Relaxed structures from a DFT study of an O vacancy holding one H in amorphous In-Ga oxide (In:Ga = 1:1)

They can include metastable forms and reference structures, such as a clean host or a free molecule. Learned potentials proposed many of the starting structures, and made any amorphous part.

A periodic cell (Ga36HIn36O107, charge +1), relaxed in HSE06:
180
Lattice="13.2129 0 0 0 13.2129 0 0 0 13.2129" pbc="T T T"
O 5.699 0.319 0.045
O 11.795 11.605 0.046
In 8.112 8.271 0.142
Ga 13.165 5.128 0.181
O 2.82 7.92 0.187
O 1.997 10.952 0.181
O 12.766 3.365 0.253
O 8.846 12.007 0.27
In 4.593 2.167 0.451
Ga 12.586 0.008 0.602
O 2.727 0.93 0.612
O 6.258 3.66 0.572
O 10.002 7.551 0.839
Ga 2.832 6.252 0.934
O 11.056 1.077 0.991
In 13.108 10.213 1.04
O 6.695 7.121 1.126
In 10.044 5.48 1.229
In 3.091 9.594 1.4
O 1.21 5.622 1.482
Ga 2.374 12.48 1.482
Ga 6.547 0.218 1.653
O 3.431 3.507 1.651
O 8.134 1.267 1.768
Ga 8.451 11.243 1.846
O 4.435 6.027 1.882
O 8.57 9.451 1.946
O 0.502 12.167 1.875
O 0.115 1.352 2.102
In 11.856 2.804 2.106
O 3.748 11.486 2.197
In 1.965 2.26 2.341
O 8.348 5.022 2.326
In 7.271 3.253 2.38
Ga 10.147 8.573 2.393
O 1.256 9.246 2.407
O 5.487 1.49 2.487
Ga 5.568 7.423 2.541
O 6.808 11.855 2.513
O 11.473 4.813 2.553
O 4.675 8.973 2.595
O 11.588 9.656 2.602
Ga 4.136 4.366 3.172
O 9.608 12.041 3.16
O 2.449 0.415 3.324
Ga 1.083 5.24 3.298
In 9.18 0.9 3.621
O 0.636 3.49 3.551
O 9.932 7.225 3.598
In 5.105 10.773 3.602
O 5.894 4.23 3.676
In 0.347 0.118 3.772
O 10.817 2.106 3.798
O 2.826 5.465 3.893
H 9.272 11.769 4.029
In 8.18 6.109 4.061
O 6.449 7.242 4.149
In 4.341 0.987 4.167
O 8.213 2.688 4.231
O 0.132 6.493 4.159
In 0.748 8.521 4.232
O 3.428 2.84 4.286
In 11.386 6.003 4.526
In 11.261 10.44 4.547
O 6.678 10.06 4.816
O 12.776 11.834 4.897
O 2.551 7.718 5.131
O 5.268 12.608 5.113
Ga 10.262 3.204 5.208
O 9.58 4.978 5.154
O 12.158 8.646 5.281
O 3.925 10.47 5.371
O 8.665 13.163 5.425
O 0.183 1.342 5.489
Ga 0.346 3.175 5.493
In 6.731 3.467 5.46
O 11.946 4.143 5.571
Ga 6.634 8.414 5.634
Ga 2.75 5.974 5.764
In 7.14 11.856 5.832
O 1.222 9.941 5.881
O 8.442 7.978 5.996
O 5.164 2.164 6.07
Ga 3.554 3.248 6.13
O 1.822 4.198 6.062
Ga 2.89 9.21 6.1
Ga 9.355 9.633 6.17
O 4.372 4.997 6.325
O 7.232 5.37 6.266
Ga 0.763 11.618 6.373
O 10.374 1.905 6.609
Ga 4.173 11.878 6.622
O 2.376 12.57 6.692
O 11.2 6.622 6.851
O 7.565 2.291 6.991
O 5.571 7.771 7.054
Ga 11.978 8.305 7.087
O 8.115 10.583 7.111
Ga 8.952 0.731 7.189
Ga 5.737 5.918 7.236
In 9.081 6.318 7.176
In 12.232 1.079 7.331
Ga 5.931 1.276 7.621
O 13.148 3.011 7.605
O 2.278 6.23 7.55
O 10.633 9.524 7.586
In 11.774 4.627 7.742
O 12.971 12.345 7.703
O 7.202 13.05 7.742
O 4.476 0.152 7.841
O 2.943 2.517 7.761
O 5.213 10.773 7.753
O 3.059 8.849 7.881
O 9.753 4.519 7.976
Ga 2.723 0.677 8.073
O 10.204 12.792 8.184
In 1.696 4.225 8.308
O 0.065 8.575 8.3
Ga 1.669 7.674 8.447
In 8.112 3.455 8.586
Ga 4.758 9.143 8.554
Ga 10.376 11.012 8.714
O 6.268 5.041 8.839
O 0.095 5.49 8.839
In 7.022 11.114 8.899
O 8.317 6.972 9.022
O 8.914 1.575 9.12
O 6.15 2.177 9.316
O 1.784 0.392 9.574
O 12.148 1.029 9.58
O 6.332 9.179 9.591
O 8.903 10.544 9.736
In 0.062 12.413 9.831
Ga 10.382 0.785 9.933
O 3.158 4.693 9.851
In 4.959 3.708 10.075
O 11.623 10.966 10.125
Ga 7.498 5.843 10.298
O 1.493 7.597 10.277
In 7.455 0.768 10.413
In 8.464 8.606 10.38
O 3.882 9.225 10.381
O 1.103 10.72 10.394
O 8.519 4.203 10.492
In 13.014 9.123 10.482
O 11.73 4.303 10.648
Ga 12.818 5.857 10.565
O 6.416 12.276 10.588
O 11.804 7.382 10.668
O 1.351 2.825 11.026
O 9.474 12.95 11.138
Ga 10.133 3.924 11.381
O 6.274 4.719 11.446
In 3.16 7.358 11.381
Ga 5.594 9.164 11.425
O 3.629 12.685 11.384
O 10.527 2.092 11.484
In 12.623 2.386 11.517
Ga 2.436 4.213 11.52
In 2.825 10.775 11.45
In 2.304 1.031 11.593
O 3.897 2.719 11.738
O 8.115 6.877 11.682
O 5.2 7.346 11.705
O 0.924 5.42 11.834
O 9.948 9.058 11.933
O 7.297 9.535 12.011
In 10.207 11.119 11.953
O 7.746 1.836 12.121
Ga 5.278 12.216 12.051
O 0.219 0.497 12.175
Ga 7.54 3.624 12.354
Ga 11.269 7.787 12.481
O 4.765 10.499 12.509
O 3.456 5.42 12.58
O 12.74 8.898 12.671
O 9.236 4.141 13
O 11.619 5.99 13.023
In 9.375 0.84 13.073
In 5.596 5.825 13.123

A periodic cell (Ga36HIn36O107, charge +1), relaxed in r2SCAN:
180
Lattice="13.2129 0 0 0 13.2129 0 0 0 13.2129" pbc="T T T"
O 11.8 11.558 0.041
O 5.712 0.273 0.096
O 2.874 7.944 0.116
O 12.772 3.364 0.189
Ga 13.143 5.138 0.176
In 8.173 8.341 0.194
O 1.993 10.999 0.153
O 8.803 12.002 0.265
In 4.629 2.158 0.477
O 2.734 0.964 0.606
O 6.299 3.677 0.592
Ga 12.597 13.181 0.561
O 11.094 1.061 0.912
Ga 2.842 6.301 0.918
O 10.09 7.564 0.903
In 13.171 10.21 1.022
In 9.987 5.481 1.118
O 6.743 7.162 1.155
In 3.198 9.649 1.289
O 1.212 5.659 1.456
Ga 2.389 12.523 1.497
O 3.465 3.542 1.643
Ga 6.599 0.202 1.69
O 8.181 1.284 1.766
O 4.455 6.062 1.877
Ga 8.628 11.319 1.945
O 0.505 12.187 1.873
In 11.825 2.762 2.026
O 8.712 9.498 1.994
O 0.15 1.395 2.083
O 3.826 11.548 2.133
O 1.35 9.253 2.335
In 1.982 2.32 2.373
In 7.351 3.254 2.395
O 11.478 4.795 2.388
O 8.389 5.076 2.369
Ga 10.27 8.584 2.447
O 5.532 1.499 2.504
Ga 5.589 7.456 2.554
O 4.701 9.008 2.582
O 6.938 11.895 2.627
O 11.75 9.61 2.777
O 9.894 12.103 3.049
Ga 4.168 4.403 3.163
O 2.454 0.421 3.316
Ga 1.123 5.327 3.29
In 9.257 0.782 3.629
O 0.627 3.582 3.558
In 5.109 10.806 3.607
O 5.932 4.237 3.662
In 0.322 0.165 3.764
O 10.859 2.096 3.785
O 10.059 7.308 3.756
O 2.861 5.523 3.89
O 0.036 6.568 4.038
In 8.211 6.194 4.113
In 0.591 8.63 4.116
In 4.351 0.999 4.173
O 6.43 7.257 4.181
O 8.286 2.645 4.269
O 3.409 2.871 4.262
In 11.387 5.726 4.318
In 10.921 10.858 4.429
O 6.659 10.049 4.825
H 11.312 8.192 4.942
O 12.635 11.963 4.926
O 9.572 4.95 5.133
O 5.27 12.589 5.113
Ga 10.181 3.133 5.211
O 2.355 7.725 5.152
O 3.856 10.466 5.338
In 6.746 3.469 5.448
O 12.042 8.657 5.398
O 0.255 1.382 5.511
Ga 0.352 3.217 5.49
O 8.713 13.166 5.484
O 11.917 4.104 5.596
Ga 6.614 8.432 5.675
Ga 2.75 6.013 5.777
O 1.09 9.991 5.763
In 7.187 11.852 5.787
O 5.144 2.155 6.036
O 8.433 7.971 6.005
Ga 3.542 3.266 6.115
O 1.815 4.257 6.072
Ga 2.757 9.244 6.054
Ga 9.361 9.644 6.19
O 4.389 4.998 6.275
O 7.23 5.386 6.273
Ga 0.677 11.654 6.355
O 10.379 1.89 6.631
Ga 4.147 11.855 6.605
O 2.334 12.558 6.674
O 7.537 2.278 6.984
O 11.156 6.606 7.011
O 5.533 7.768 7.076
O 8.084 10.555 7.126
Ga 8.942 0.737 7.225
Ga 5.717 5.908 7.242
In 9.057 6.304 7.215
In 12.254 1.103 7.331
Ga 11.903 8.253 7.263
Ga 5.91 1.259 7.6
O 13.162 3.039 7.643
O 2.418 6.252 7.606
O 10.579 9.505 7.662
O 5.194 10.757 7.73
O 12.943 12.355 7.737
O 4.45 0.141 7.816
O 2.959 2.539 7.765
In 11.741 4.61 7.824
O 2.993 8.931 7.845
O 7.188 13.041 7.775
Ga 2.699 0.68 8.044
O 9.698 4.467 7.957
O 10.19 12.793 8.226
In 1.71 4.249 8.334
O 0.097 8.643 8.287
Ga 1.675 7.68 8.438
Ga 4.733 9.121 8.51
In 8.029 3.463 8.603
O 6.241 5.017 8.835
O 0.131 5.577 8.797
Ga 10.364 11.022 8.759
In 6.997 11.099 8.896
O 8.894 1.593 9.118
O 8.271 6.957 9.066
O 6.123 2.16 9.307
O 1.794 0.405 9.569
O 12.144 1.068 9.581
O 6.326 9.158 9.574
O 8.894 10.558 9.793
Ga 10.369 0.806 9.924
O 3.153 4.756 9.9
In 0.054 12.447 9.887
In 4.931 3.696 10.073
O 11.619 10.971 10.164
O 1.48 7.601 10.273
In 7.43 0.722 10.387
Ga 7.469 5.853 10.366
In 8.453 8.597 10.4
O 3.887 9.185 10.352
O 1.117 10.734 10.357
O 8.503 4.208 10.512
O 11.714 4.328 10.503
Ga 12.834 5.895 10.536
In 13.029 9.145 10.492
O 11.788 7.413 10.622
O 6.405 12.216 10.626
O 1.366 2.832 10.982
O 9.458 12.967 11.13
Ga 10.15 3.945 11.339
In 3.19 7.278 11.315
O 6.254 4.709 11.45
Ga 5.59 9.127 11.405
In 2.834 10.761 11.414
O 3.666 12.667 11.391
O 10.523 2.114 11.462
In 12.631 2.378 11.459
In 2.341 1.03 11.589
Ga 2.429 4.21 11.556
O 5.252 7.291 11.649
O 3.903 2.709 11.751
O 0.913 5.431 11.828
O 8.164 6.845 11.766
O 9.931 9.044 11.979
O 7.281 9.524 12.016
In 10.161 11.126 11.957
O 0.228 0.453 12.115
O 7.693 1.806 12.104
Ga 5.29 12.168 12.108
Ga 7.534 3.597 12.326
Ga 11.276 7.783 12.461
O 4.736 10.433 12.544
O 3.467 5.41 12.598
O 12.772 8.854 12.678
O 11.575 5.945 12.9
O 9.245 4.059 12.992
In 9.35 0.845 13.064
In 5.638 5.832 13.155

A periodic cell (Ga36HIn36O107, charge +1), relaxed in HSE06:
180
Lattice="13.2129 0 0 0 13.2129 0 0 0 13.2129" pbc="T T T"
O 5.715 0.295 0.08
O 11.8 11.568 0.051
O 12.755 3.367 0.204
Ga 13.158 5.128 0.175
O 2.852 7.931 0.175
In 8.157 8.338 0.184
O 2.009 10.974 0.175
O 8.821 12 0.268
In 4.619 2.161 0.476
O 2.739 0.952 0.613
O 6.298 3.666 0.596
Ga 12.601 13.187 0.56
O 11.094 1.064 0.903
Ga 2.857 6.261 0.92
O 10.051 7.561 0.893
In 13.14 10.221 1.046
In 9.995 5.482 1.113
O 6.731 7.163 1.137
In 3.137 9.62 1.363
O 1.23 5.63 1.46
Ga 2.392 12.511 1.491
Ga 6.589 0.21 1.679
O 3.458 3.528 1.654
O 8.168 1.287 1.772
O 4.469 6.043 1.869
Ga 8.606 11.317 1.942
O 0.511 12.196 1.862
In 11.819 2.747 2.025
O 8.684 9.497 1.979
O 0.145 1.394 2.102
O 3.784 11.512 2.175
In 1.981 2.305 2.367
In 7.35 3.263 2.396
O 11.45 4.764 2.391
O 8.394 5.074 2.361
Ga 10.235 8.583 2.435
O 1.294 9.265 2.375
O 5.511 1.485 2.497
Ga 5.593 7.445 2.547
O 4.686 8.987 2.597
O 6.911 11.891 2.595
O 11.691 9.634 2.746
O 9.852 12.107 3.062
Ga 4.172 4.382 3.171
O 2.457 0.431 3.323
Ga 1.146 5.314 3.295
In 9.239 0.788 3.627
O 0.651 3.574 3.558
In 5.104 10.789 3.609
O 5.932 4.215 3.669
O 10.067 7.298 3.739
In 0.341 0.162 3.764
O 10.835 2.094 3.771
O 2.879 5.518 3.896
O 0.044 6.55 4.028
In 8.233 6.184 4.101
In 4.356 0.999 4.17
O 6.47 7.258 4.159
In 0.616 8.598 4.159
O 8.279 2.653 4.262
O 3.426 2.863 4.273
In 11.392 5.715 4.281
In 10.923 10.866 4.399
O 6.647 10.053 4.828
H 11.324 8.188 4.933
O 12.665 11.936 4.89
O 9.588 4.95 5.12
O 5.264 12.592 5.107
Ga 10.186 3.131 5.198
O 2.376 7.722 5.157
O 3.86 10.466 5.347
O 12.056 8.638 5.389
O 0.232 1.38 5.498
Ga 0.357 3.212 5.479
In 6.759 3.464 5.452
O 8.685 13.182 5.473
O 11.924 4.111 5.571
Ga 6.633 8.425 5.664
Ga 2.753 6.005 5.786
O 1.1 9.971 5.794
In 7.181 11.857 5.776
O 5.162 2.171 6.046
O 8.45 7.98 6.004
Ga 3.553 3.265 6.117
O 1.819 4.253 6.058
Ga 2.774 9.24 6.065
Ga 9.368 9.659 6.182
O 4.38 5.006 6.309
O 7.242 5.375 6.276
Ga 0.68 11.648 6.341
O 10.379 1.887 6.621
Ga 4.15 11.862 6.602
O 2.333 12.544 6.681
O 7.548 2.286 6.993
O 11.153 6.626 7.03
O 5.56 7.764 7.066
O 8.078 10.565 7.104
Ga 8.94 0.731 7.216
Ga 5.737 5.909 7.244
In 9.062 6.321 7.221
In 12.252 1.118 7.327
Ga 11.908 8.269 7.262
Ga 5.915 1.264 7.604
O 13.146 3.049 7.616
O 2.352 6.244 7.596
O 10.597 9.533 7.638
O 2.916 2.519 7.725
O 5.184 10.772 7.743
O 12.943 12.372 7.708
O 4.447 0.155 7.799
In 11.749 4.635 7.769
O 3.014 8.898 7.847
O 7.185 13.045 7.755
Ga 2.695 0.674 8.04
O 9.716 4.488 7.956
O 10.178 12.787 8.225
In 1.699 4.243 8.309
O 0.093 8.626 8.308
Ga 1.679 7.683 8.455
Ga 4.729 9.146 8.53
In 8.065 3.46 8.591
O 6.263 5.026 8.844
O 0.109 5.529 8.825
Ga 10.361 11.021 8.762
In 7.001 11.109 8.881
O 8.901 1.587 9.12
O 8.291 6.971 9.064
O 6.128 2.165 9.307
O 1.791 0.402 9.566
O 12.145 1.048 9.573
O 6.314 9.181 9.581
O 8.882 10.54 9.761
In 0.061 12.436 9.844
Ga 10.374 0.783 9.92
O 3.156 4.681 9.858
In 4.955 3.698 10.087
O 11.623 10.973 10.154
Ga 7.495 5.845 10.345
O 1.498 7.612 10.285
In 7.442 0.746 10.387
In 8.445 8.605 10.405
O 3.873 9.218 10.366
O 1.11 10.744 10.394
O 8.506 4.2 10.495
In 13.041 9.144 10.508
O 11.717 4.314 10.587
Ga 12.816 5.87 10.554
O 6.411 12.255 10.595
O 11.815 7.412 10.651
O 1.361 2.821 11.036
O 9.472 12.949 11.133
Ga 10.133 3.906 11.339
In 3.173 7.348 11.371
Ga 5.591 9.16 11.41
In 2.836 10.787 11.439
O 3.652 12.689 11.392
O 10.528 2.089 11.46
In 12.626 2.374 11.486
Ga 2.437 4.214 11.53
O 6.27 4.717 11.459
In 2.328 1.034 11.593
O 8.136 6.864 11.742
O 5.218 7.337 11.683
O 3.913 2.717 11.757
O 0.919 5.423 11.826
O 9.938 9.052 11.97
O 7.289 9.526 12.014
In 10.184 11.123 11.97
O 0.229 0.469 12.134
O 7.727 1.813 12.1
Ga 5.295 12.206 12.074
Ga 7.529 3.597 12.346
Ga 11.284 7.797 12.473
O 4.759 10.482 12.511
O 3.47 5.426 12.57
O 12.761 8.889 12.688
O 9.238 4.086 12.978
O 11.61 5.987 12.962
In 9.355 0.823 13.065
In 5.637 5.853 13.132

A periodic cell (Ga36HIn36O107, charge +1), relaxed in r2SCAN:
180
Lattice="13.2129 0 0 0 13.2129 0 0 0 13.2129" pbc="T T T"
O 5.719 0.255 0.112
O 2.825 7.924 0.054
In 8.13 8.279 0.143
O 1.964 11.006 0.055
O 11.809 11.626 0.097
O 12.799 3.393 0.244
Ga 13.15 5.17 0.182
O 8.862 11.991 0.434
In 4.633 2.15 0.472
Ga 12.611 0.045 0.625
O 2.75 0.97 0.6
O 6.303 3.623 0.598
O 10.068 7.568 0.85
Ga 2.812 6.314 0.919
In -0.001 10.235 0.934
O 11.075 1.096 1.034
O 6.71 7.101 1.138
In 3.28 9.68 1.094
In 10.054 5.489 1.238
O 1.17 5.724 1.492
Ga 2.374 12.537 1.473
O 3.471 3.533 1.646
Ga 6.581 0.177 1.716
O 0.533 12.194 1.847
O 8.205 1.181 1.869
O 4.406 6.056 1.893
O 8.588 9.386 1.969
Ga 8.43 11.185 2.003
O 0.177 1.413 2.093
In 11.896 2.855 2.123
O 3.79 11.539 2.065
O 1.42 9.278 2.227
O 8.383 4.98 2.338
In 2.012 2.323 2.416
In 7.328 3.179 2.424
Ga 10.2 8.567 2.433
O 5.556 1.505 2.522
O 11.573 4.917 2.543
Ga 5.558 7.445 2.532
O 4.652 8.986 2.505
O 11.693 9.617 2.628
O 6.756 11.823 2.636
Ga 4.152 4.403 3.168
O 2.49 0.421 3.323
Ga 0.992 5.334 3.309
O 0.587 3.567 3.589
O 9.91 7.226 3.622
In 4.915 10.751 3.617
O 9.242 11.687 3.623
H 11.392 12.902 3.568
In 9.402 0.749 3.684
O 5.921 4.238 3.676
In 0.355 0.171 3.781
O 10.844 2.219 3.811
O 2.766 5.444 3.884
In 0.957 8.603 4.041
In 8.131 6.087 4.05
In 11.3 11.076 4.096
In 4.392 0.97 4.193
O 0.088 6.695 4.175
O 6.373 7.182 4.162
O 8.303 2.691 4.294
O 3.434 2.842 4.272
In 11.357 5.99 4.566
O 6.503 9.938 4.746
O 13.194 11.669 4.794
O 2.695 7.707 5.035
In 7.469 11.736 5.141
O 5.312 12.515 5.069
Ga 10.152 3.208 5.236
O 9.538 5.013 5.203
O 3.662 10.501 5.326
O 8.56 0.188 5.531
O 0.162 1.356 5.516
Ga 0.303 3.195 5.534
In 6.745 3.447 5.469
Ga 6.53 8.358 5.637
O 10.977 9.614 5.593
O 11.918 4.186 5.663
Ga 2.767 5.955 5.741
O 0.984 9.606 5.951
O 5.164 2.114 6.056
Ga 3.545 3.206 6.136
O 1.822 4.168 6.092
O 8.332 7.992 6.051
Ga 2.821 9.136 6.137
O 4.365 4.957 6.323
O 7.206 5.376 6.286
Ga 0.81 11.46 6.416
Ga 9.334 9.486 6.496
O 11.169 6.865 6.648
Ga 4.23 11.84 6.578
O 10.371 1.944 6.661
O 2.388 12.439 6.777
O 8.167 10.792 6.886
O 7.537 2.338 7.061
O 5.465 7.737 7.069
Ga 11.8 8.55 7.096
In 9.085 6.321 7.157
Ga 8.924 0.769 7.298
In 12.206 1.019 7.345
Ga 5.709 5.885 7.262
O 2.28 6.261 7.508
Ga 5.948 1.274 7.662
O 13.174 2.958 7.664
O 5.169 10.676 7.689
O 12.947 12.246 7.683
O 4.513 0.109 7.814
O 2.977 2.479 7.796
In 11.761 4.493 7.877
O 2.959 8.872 7.917
O 9.749 4.564 8.007
Ga 2.752 0.615 8.089
O 10.387 9.359 8.065
O 7.274 13.173 8.099
O 10.249 12.837 8.213
In 1.712 4.211 8.328
O 13.17 8.634 8.269
Ga 1.533 7.654 8.392
Ga 4.72 9.074 8.537
In 8.082 3.499 8.656
O 0.103 5.547 8.774
Ga 10.304 11.093 8.847
In 6.942 11.157 8.764
O 6.248 5.055 8.873
O 8.282 6.986 9.013
O 8.988 1.67 9.189
O 6.126 2.197 9.359
O 1.806 0.347 9.592
O 12.171 1.041 9.605
O 6.32 9.171 9.552
O 8.757 10.664 9.744
In 0.043 12.412 9.835
O 3.152 4.787 9.889
Ga 10.406 0.861 10.034
In 4.944 3.723 10.099
O 1.405 7.559 10.232
O 11.584 11.007 10.217
Ga 7.486 5.886 10.337
In 8.454 8.665 10.336
O 1.084 10.684 10.278
In 7.448 0.683 10.352
O 3.872 9.175 10.355
O 8.548 4.258 10.541
O 11.742 4.318 10.522
Ga 12.854 5.906 10.527
In 12.933 9.139 10.453
O 11.75 7.374 10.637
O 6.388 12.187 10.643
O 1.375 2.837 10.93
O 9.5 12.968 11.21
In 3.148 7.256 11.265
In 2.808 10.785 11.322
Ga 10.185 3.99 11.406
Ga 5.583 9.113 11.391
O 3.666 12.671 11.389
O 10.567 2.142 11.541
In 12.664 2.408 11.506
Ga 2.433 4.2 11.549
O 6.289 4.709 11.471
In 2.33 1.028 11.6
O 5.216 7.276 11.633
O 8.177 6.906 11.693
O 3.888 2.722 11.753
O 0.922 5.427 11.83
O 9.922 9.085 11.925
O 7.254 9.534 12.02
O 7.737 1.795 12.1
In 10.19 11.142 12.066
Ga 5.288 12.157 12.107
O 0.237 0.511 12.181
Ga 7.567 3.592 12.348
Ga 11.232 7.774 12.454
O 4.697 10.413 12.544
O 3.447 5.395 12.612
O 12.72 8.877 12.634
O 11.566 5.931 12.926
O 9.262 4.107 13.032
In 9.361 0.858 13.132
In 5.591 5.795 13.146

A periodic cell (Ga36HIn36O107, charge +1), relaxed in HSE06:
180
Lattice="13.2129 0 0 0 13.2129 0 0 0 13.2129" pbc="T T T"
O 5.72 0.268 0.119
O 2.811 7.922 0.102
In 8.113 8.282 0.13
O 1.97 10.997 0.073
O 11.823 11.636 0.109
Ga 13.177 5.173 0.19
O 12.793 3.41 0.276
O 8.892 11.982 0.448
In 4.626 2.149 0.476
Ga 12.615 0.056 0.634
O 2.756 0.967 0.617
O 6.306 3.591 0.614
O 10.025 7.562 0.833
Ga 2.834 6.289 0.918
In -0.001 10.251 0.948
O 11.078 1.111 1.012
O 6.705 7.1 1.118
In 3.26 9.679 1.125
In 10.055 5.486 1.207
O 1.2 5.709 1.502
Ga 2.377 12.54 1.489
Ga 6.575 0.182 1.724
O 3.469 3.52 1.661
O 0.539 12.21 1.85
O 8.203 1.171 1.887
O 4.426 6.041 1.88
O 8.569 9.386 1.953
Ga 8.421 11.181 2.006
O 0.17 1.419 2.119
In 11.885 2.845 2.125
O 3.766 11.52 2.101
O 8.392 4.963 2.319
O 1.395 9.299 2.257
In 2.01 2.314 2.414
In 7.33 3.171 2.435
Ga 10.175 8.565 2.41
O 5.549 1.496 2.534
O 11.52 4.887 2.543
Ga 5.566 7.437 2.52
O 4.653 8.974 2.507
O 11.648 9.632 2.604
O 6.748 11.819 2.622
Ga 4.164 4.383 3.176
O 2.488 0.434 3.336
Ga 1.04 5.336 3.319
O 0.613 3.578 3.579
O 9.911 7.226 3.608
In 4.918 10.735 3.623
O 9.225 11.669 3.633
H 11.354 12.883 3.558
In 9.393 0.729 3.692
O 5.929 4.22 3.686
In 0.355 0.176 3.786
O 10.82 2.201 3.794
O 2.805 5.453 3.894
In 8.151 6.072 4.016
O 0.086 6.688 4.144
O 6.412 7.176 4.137
In 0.975 8.58 4.054
In 11.288 11.058 4.091
In 4.394 0.971 4.197
O 8.299 2.698 4.304
O 3.448 2.837 4.284
In 11.351 5.969 4.497
O 6.501 9.928 4.747
O 13.163 11.688 4.787
O 2.676 7.7 5.063
In 7.464 11.72 5.135
O 5.304 12.513 5.059
Ga 10.132 3.195 5.212
O 9.538 5.016 5.191
O 3.693 10.482 5.34
O 8.53 0.183 5.519
O 0.155 1.372 5.507
Ga 0.313 3.203 5.511
In 6.75 3.444 5.481
O 11.919 4.191 5.59
Ga 6.547 8.34 5.625
O 10.983 9.588 5.591
Ga 2.778 5.949 5.762
O 1.004 9.635 5.928
O 5.176 2.127 6.066
Ga 3.55 3.205 6.138
O 1.827 4.179 6.074
O 8.348 7.988 6.051
Ga 2.821 9.141 6.147
O 7.207 5.357 6.306
O 4.361 4.959 6.358
Ga 0.807 11.481 6.39
Ga 9.338 9.487 6.494
O 10.357 1.926 6.638
Ga 4.236 11.842 6.574
O 11.201 6.815 6.663
O 2.392 12.426 6.774
O 8.161 10.784 6.868
O 7.542 2.34 7.072
In 9.068 6.316 7.148
O 5.488 7.731 7.059
Ga 11.793 8.527 7.104
Ga 8.923 0.739 7.289
In 12.208 1.078 7.341
Ga 5.718 5.885 7.281
O 2.232 6.244 7.51
O 13.139 3.029 7.617
O 12.953 12.296 7.643
Ga 5.951 1.279 7.67
In 11.794 4.658 7.723
O 5.163 10.693 7.71
O 4.51 0.119 7.795
O 2.921 2.455 7.75
O 2.974 8.837 7.917
O 9.794 4.585 7.996
Ga 2.749 0.606 8.082
O 10.393 9.355 8.05
O 7.27 13.173 8.097
O 10.227 12.812 8.219
In 1.695 4.203 8.312
O 13.174 8.62 8.26
Ga 1.536 7.645 8.411
In 8.158 3.482 8.629
Ga 4.711 9.097 8.554
O 0.095 5.535 8.82
In 6.936 11.166 8.764
O 6.252 5.07 8.898
Ga 10.291 11.076 8.858
O 8.303 6.991 9.002
O 8.996 1.647 9.194
O 6.121 2.192 9.363
O 1.811 0.339 9.591
O 12.174 1.02 9.58
O 6.301 9.18 9.561
O 8.734 10.632 9.709
In 0.05 12.402 9.765
O 3.155 4.705 9.85
Ga 10.417 0.823 10.025
In 4.969 3.72 10.116
O 1.426 7.592 10.245
O 11.591 10.999 10.199
In 7.448 0.699 10.347
Ga 7.506 5.871 10.307
In 8.427 8.664 10.341
O 1.077 10.699 10.296
O 3.857 9.221 10.37
O 8.549 4.248 10.504
In 12.946 9.141 10.457
Ga 12.823 5.877 10.566
O 6.387 12.215 10.641
O 11.756 4.309 10.65
O 11.774 7.381 10.662
O 1.367 2.827 10.984
O 9.523 12.935 11.216
In 3.127 7.325 11.315
In 2.797 10.817 11.339
Ga 10.156 3.933 11.385
Ga 5.571 9.144 11.399
O 3.653 12.69 11.408
O 10.573 2.107 11.528
Ga 2.444 4.203 11.528
O 6.306 4.702 11.491
In 2.314 1.033 11.609
In 12.657 2.419 11.555
O 8.127 6.923 11.665
O 5.177 7.318 11.657
O 3.897 2.728 11.765
O 0.937 5.431 11.834
O 9.918 9.094 11.919
O 7.247 9.538 12.021
O 7.772 1.791 12.095
In 10.229 11.133 12.085
Ga 5.284 12.18 12.104
O 0.242 0.544 12.217
Ga 7.556 3.576 12.38
Ga 11.241 7.8 12.465
O 4.696 10.443 12.548
O 3.456 5.412 12.587
O 12.707 8.926 12.634
O 9.254 4.126 13.003
O 11.62 5.999 12.998
In 9.368 0.825 13.13
In 5.591 5.821 13.116
